Relaxed structures from a DFT study of CoO(EtCp) adsorbed on Co(0001)

They can include metastable forms and reference structures, such as a clean host or a free molecule. Learned potentials proposed many of the starting structures, and made any amorphous part.

A slab (C7Co65H9O, net moment 105 μB), relaxed in rev-vdW-DF2 with the first 32 atoms held:
82
Lattice="9.913 0 0 -4.9565 8.5849 0 0 0 25" pbc="T T F"
Co 0 1.431 6
Co 2.478 1.431 6
Co 4.957 1.431 6
Co 7.435 1.431 6
Co -1.239 3.577 6
Co 1.239 3.577 6
Co 3.717 3.577 6
Co 6.196 3.577 6
Co -2.478 5.723 6
Co 0 5.723 6
Co 2.478 5.723 6
Co 4.957 5.723 6
Co -3.717 7.87 6
Co -1.239 7.87 6
Co 1.239 7.87 6
Co 3.717 7.87 6
Co 1.239 0.715 8.001
Co 3.717 0.715 8.001
Co 6.196 0.715 8.001
Co 8.674 0.715 8.001
Co 0 2.862 8.001
Co 2.478 2.862 8.001
Co 4.957 2.862 8.001
Co 7.435 2.862 8.001
Co -1.239 5.008 8.001
Co 1.239 5.008 8.001
Co 3.717 5.008 8.001
Co 6.196 5.008 8.001
Co -2.478 7.154 8.001
Co 0 7.154 8.001
Co 2.478 7.154 8.001
Co 4.957 7.154 8.001
Co -0.003 1.414 10.049
Co 2.46 1.425 10.027
Co 4.983 1.418 10.047
Co -1.24 3.566 10.031
Co 1.234 3.57 10.023
Co 3.716 3.569 10.014
Co 6.199 3.575 10.023
Co -2.47 5.724 10.027
Co 0 5.706 9.996
Co 2.473 5.739 10.033
Co 4.96 5.712 10.007
Co 3.705 7.864 10.032
Co 7.426 1.418 10.082
Co -3.701 7.867 10.051
Co -1.233 7.86 10.053
Co 1.259 7.894 10.058
Co 2.474 2.902 11.95
Co 3.724 5.002 11.949
Co 6.199 5.02 11.949
Co 0.059 7.079 11.94
Co 4.953 7.113 11.915
Co 8.682 0.691 12.006
Co 3.735 0.829 11.969
Co 0.005 2.857 11.96
Co 4.954 2.9 11.952
Co 7.434 2.898 11.966
Co -1.232 5.007 11.962
Co 1.24 4.984 11.955
Co 1.228 0.719 12.056
Co -2.488 7.102 12.077
Co 2.465 7.11 12.058
Co 6.162 0.768 12.261
O -2.408 8.553 13.313
C 7.644 0.136 13.817
Co -0.675 8.12 13.807
H 8.722 0.472 13.882
H 7.523 2.958 14.122
C 2.335 7.316 14.086
C 6.623 1.005 14.377
H 3.098 6.611 14.435
C 6.879 2.411 14.85
C 1.04 7.352 14.796
H 5.933 2.976 14.894
C 5.666 0.138 15.058
H 0.69 6.498 15.379
H 5.023 0.501 15.871
H 8.562 1.93 16.158
C 7.587 2.439 16.213
H 7.761 3.476 16.535
H 6.984 1.936 16.984

A slab (C7Co65H9O, net moment 104.2 μB), relaxed in rev-vdW-DF2 with the first 32 atoms held:
82
Lattice="9.913 0 0 -4.9565 8.5849 0 0 0 25" pbc="T T F"
Co 0 1.431 6
Co 2.478 1.431 6
Co 4.957 1.431 6
Co 7.435 1.431 6
Co -1.239 3.577 6
Co 1.239 3.577 6
Co 3.717 3.577 6
Co 6.196 3.577 6
Co -2.478 5.723 6
Co 0 5.723 6
Co 2.478 5.723 6
Co 4.957 5.723 6
Co -3.717 7.87 6
Co -1.239 7.87 6
Co 1.239 7.87 6
Co 3.717 7.87 6
Co 1.239 0.715 8.001
Co 3.717 0.715 8.001
Co 6.196 0.715 8.001
Co 8.674 0.715 8.001
Co 0 2.862 8.001
Co 2.478 2.862 8.001
Co 4.957 2.862 8.001
Co 7.435 2.862 8.001
Co -1.239 5.008 8.001
Co 1.239 5.008 8.001
Co 3.717 5.008 8.001
Co 6.196 5.008 8.001
Co -2.478 7.154 8.001
Co 0 7.154 8.001
Co 2.478 7.154 8.001
Co 4.957 7.154 8.001
Co 0.005 1.428 10.043
Co 2.486 1.435 10.047
Co 4.963 1.431 10.048
Co 7.44 1.428 10.037
Co -1.231 3.57 10.035
Co 3.727 3.568 10.047
Co 6.198 3.571 10.048
Co -2.471 5.722 10.03
Co 0.002 5.723 10.012
Co 4.963 5.717 10.034
Co -3.712 7.869 10.033
Co -1.235 7.867 10.03
Co 1.251 7.864 10.038
Co 3.719 7.864 10.044
Co 1.251 3.575 10.059
Co 2.485 5.713 10.055
Co 1.238 0.709 11.98
Co 3.721 0.671 11.969
Co 6.208 0.706 11.974
Co 8.675 0.71 11.984
Co 5.014 2.827 12.044
Co 0 2.853 11.994
Co 7.446 2.854 11.976
Co -1.236 5.003 11.962
Co 1.189 5.027 11.988
Co 6.239 5.027 11.964
Co 3.742 5.066 12.031
Co 2.484 7.141 12.004
Co -2.477 7.154 11.976
Co 0.002 7.156 11.96
Co 4.965 7.16 11.973
Co 2.426 2.83 12.067
O 3.712 3.595 13.238
Co 2.345 4.52 14.016
H -0.324 5.066 14.808
H 1.475 7.091 14.809
H 5.515 5.013 14.853
H 4.172 7.161 15.064
C 0.704 5.008 15.158
C 1.655 6.076 15.161
C 1.354 3.846 15.691
C 2.9 5.585 15.696
H 0.914 2.856 15.779
C 5.443 5.567 15.803
H -3.59 6.221 15.877
C 4.155 6.389 15.853
C 2.691 4.208 16.034
H 3.455 3.522 16.393
H 5.495 4.838 16.626
H 4.098 6.936 16.813

A slab (C7Co65H9O, net moment 105.8 μB), relaxed in rev-vdW-DF2 with the first 32 atoms held:
82
Lattice="9.913 0 0 -4.9565 8.5849 0 0 0 25" pbc="T T F"
Co 0 1.431 6
Co 2.478 1.431 6
Co 4.957 1.431 6
Co 7.435 1.431 6
Co -1.239 3.577 6
Co 1.239 3.577 6
Co 3.717 3.577 6
Co 6.196 3.577 6
Co -2.478 5.723 6
Co 0 5.723 6
Co 2.478 5.723 6
Co 4.957 5.723 6
Co -3.717 7.87 6
Co -1.239 7.87 6
Co 1.239 7.87 6
Co 3.717 7.87 6
Co 1.239 0.715 8.001
Co 3.717 0.715 8.001
Co 6.196 0.715 8.001
Co 8.674 0.715 8.001
Co 0 2.862 8.001
Co 2.478 2.862 8.001
Co 4.957 2.862 8.001
Co 7.435 2.862 8.001
Co -1.239 5.008 8.001
Co 1.239 5.008 8.001
Co 3.717 5.008 8.001
Co 6.196 5.008 8.001
Co -2.478 7.154 8.001
Co 0 7.154 8.001
Co 2.478 7.154 8.001
Co 4.957 7.154 8.001
Co 0 1.431 10.015
Co 2.495 1.42 10.038
Co 7.431 1.445 10.047
Co -1.253 3.556 10.006
Co 1.246 3.578 10.021
Co 3.732 3.576 10.033
Co 0.004 5.736 10.039
Co 2.48 5.727 10.031
Co -3.737 7.876 9.989
Co -1.228 7.872 10.035
Co 3.708 7.862 10.024
Co 4.952 1.437 10.061
Co 6.225 3.593 10.107
Co -2.488 5.719 10.055
Co 4.983 5.709 10.063
Co 1.23 7.878 10.059
Co 1.214 0.742 11.936
Co 8.699 0.683 11.947
Co 0.038 2.853 11.944
Co -1.181 4.916 11.932
Co -2.579 7.221 11.935
Co 6.226 0.731 11.98
Co 2.486 2.854 11.95
Co 4.946 2.911 11.998
Co 1.258 4.999 11.975
Co 3.694 5.032 11.958
Co 2.47 7.151 11.978
Co 4.934 7.164 11.959
Co 3.707 0.729 12.056
Co 7.512 2.805 12.119
Co 0.04 7.115 12.077
Co 6.169 5.035 12.219
O -1.295 7.709 13.313
Co -1.915 5.972 13.745
C 6.465 2.481 13.882
C 5.584 3.679 13.913
H 6.083 1.476 14.137
H 8.77 0.969 14.331
C 7.797 2.887 14.279
H 4.542 3.601 14.251
C 6.384 4.78 14.489
H -0.089 2.322 14.748
C -2.194 4.279 14.75
C -1.114 1.931 14.88
H 5.883 5.559 15.069
H -1.58 4.59 15.61
C 8.526 1.659 16.367
H 7.52 1.234 16.507
H 9.257 0.942 16.767
H -1.323 2.58 16.965

A slab (C7Co65H9O, net moment 104 μB), relaxed in rev-vdW-DF2 with the first 32 atoms held:
82
Lattice="9.913 0 0 -4.9565 8.5849 0 0 0 25" pbc="T T F"
Co 0 1.431 6
Co 2.478 1.431 6
Co 4.957 1.431 6
Co 7.435 1.431 6
Co -1.239 3.577 6
Co 1.239 3.577 6
Co 3.717 3.577 6
Co 6.196 3.577 6
Co -2.478 5.723 6
Co 0 5.723 6
Co 2.478 5.723 6
Co 4.957 5.723 6
Co -3.717 7.87 6
Co -1.239 7.87 6
Co 1.239 7.87 6
Co 3.717 7.87 6
Co 1.239 0.715 8.001
Co 3.717 0.715 8.001
Co 6.196 0.715 8.001
Co 8.674 0.715 8.001
Co 0 2.862 8.001
Co 2.478 2.862 8.001
Co 4.957 2.862 8.001
Co 7.435 2.862 8.001
Co -1.239 5.008 8.001
Co 1.239 5.008 8.001
Co 3.717 5.008 8.001
Co 6.196 5.008 8.001
Co -2.478 7.154 8.001
Co 0 7.154 8.001
Co 2.478 7.154 8.001
Co 4.957 7.154 8.001
Co 2.49 1.432 10.01
Co 4.964 1.431 10.031
Co 7.44 1.427 10.036
Co -1.227 3.572 10.044
Co 1.241 3.574 10.035
Co 3.727 3.576 10.029
Co 6.205 3.576 10.036
Co -2.469 5.721 10.04
Co 0.009 5.721 10.035
Co 2.488 5.728 10.049
Co 4.964 5.728 10.045
Co -1.231 7.865 10.033
Co 1.253 7.866 10.05
Co 3.722 7.864 10.05
Co 0.005 1.42 10.057
Co -3.717 7.868 10.058
Co 1.301 0.737 11.989
Co 3.725 0.712 11.961
Co 6.162 0.738 11.966
Co 8.655 0.778 12.04
Co 0.006 2.851 12.004
Co 2.485 2.866 11.957
Co 4.963 2.863 11.977
Co 7.437 2.871 11.976
Co -1.228 5.004 11.981
Co 1.24 5 11.972
Co 3.728 4.968 11.966
Co 6.208 5.005 11.978
Co -2.464 7.147 11.985
Co 0 7.149 11.974
Co 2.431 7.124 12.047
Co 5.017 7.125 12.068
O 3.734 7.891 13.242
Co 0.146 0.221 14.019
H 2.79 1.026 14.714
H 5.643 5.538 14.78
H -2.108 6.881 14.848
H 0.781 2.83 14.893
C 1.792 0.833 15.101
C 0.735 1.789 15.207
C -3.636 8.154 15.602
H 6.923 4.729 15.709
C 6.263 5.609 15.69
C -2.829 6.896 15.686
C -0.401 1.125 15.777
H 8.531 1.566 15.942
C 4.922 8.353 16.028
H 4.255 7.576 16.394
H 5.596 5.551 16.563
H -2.217 6.948 16.607

A slab (C7Co65H9O, net moment 105.2 μB), relaxed in rev-vdW-DF2 with the first 32 atoms held:
82
Lattice="9.913 0 0 -4.9565 8.5849 0 0 0 25" pbc="T T F"
Co 0 1.431 6
Co 2.478 1.431 6
Co 4.957 1.431 6
Co 7.435 1.431 6
Co -1.239 3.577 6
Co 1.239 3.577 6
Co 3.717 3.577 6
Co 6.196 3.577 6
Co -2.478 5.723 6
Co 0 5.723 6
Co 2.478 5.723 6
Co 4.957 5.723 6
Co -3.717 7.87 6
Co -1.239 7.87 6
Co 1.239 7.87 6
Co 3.717 7.87 6
Co 1.239 0.715 8.001
Co 3.717 0.715 8.001
Co 6.196 0.715 8.001
Co 8.674 0.715 8.001
Co 0 2.862 8.001
Co 2.478 2.862 8.001
Co 4.957 2.862 8.001
Co 7.435 2.862 8.001
Co -1.239 5.008 8.001
Co 1.239 5.008 8.001
Co 3.717 5.008 8.001
Co 6.196 5.008 8.001
Co -2.478 7.154 8.001
Co 0 7.154 8.001
Co 2.478 7.154 8.001
Co 4.957 7.154 8.001
Co -0.003 1.426 10.023
Co 2.477 1.432 10.032
Co 7.434 1.422 10.025
Co 6.178 3.533 9.989
Co -1.246 3.596 10.034
Co 1.238 3.583 10.028
Co -2.44 5.747 10.043
Co 0.001 5.727 10.035
Co 2.483 5.716 10.042
Co 4.941 5.722 10.029
Co -3.698 7.855 10.044
Co 1.219 7.863 10.031
Co 3.709 7.871 10.002
Co 4.941 1.439 10.059
Co 3.727 3.584 10.082
Co -1.241 7.856 10.08
Co 6.298 4.919 11.839
Co 7.466 2.821 11.946
Co 2.494 7.174 11.936
Co 1.218 0.737 11.964
Co 3.687 0.715 11.99
Co 6.194 0.736 11.951
Co 8.673 0.714 11.968
Co -0.001 2.839 11.954
Co 2.448 2.851 11.96
Co 1.256 5 11.979
Co 0.035 7.169 12.034
Co 4.935 7.228 11.958
Co 4.952 2.861 12.126
Co -1.203 4.986 12.064
Co 3.695 5.039 12.095
Co -2.542 7.177 12.182
O 4.72 4.263 13.463
Co 5.597 5.871 13.715
C -0.146 5.796 13.907
C -0.157 7.261 14.021
C -1.571 7.659 14.03
C -1.501 5.286 14.052
H 0.729 5.215 14.236
C -2.414 6.46 14.152
H 3.077 0.035 14.454
H -1.722 4.338 14.547
H 5.831 0.483 14.578
H 1.883 7.617 14.59
C 0.877 7.995 14.846
H -3.179 6.499 15.011
C 0.627 7.834 16.353
H 0.652 6.773 16.645
H -0.354 8.242 16.638
H 1.396 8.365 16.932
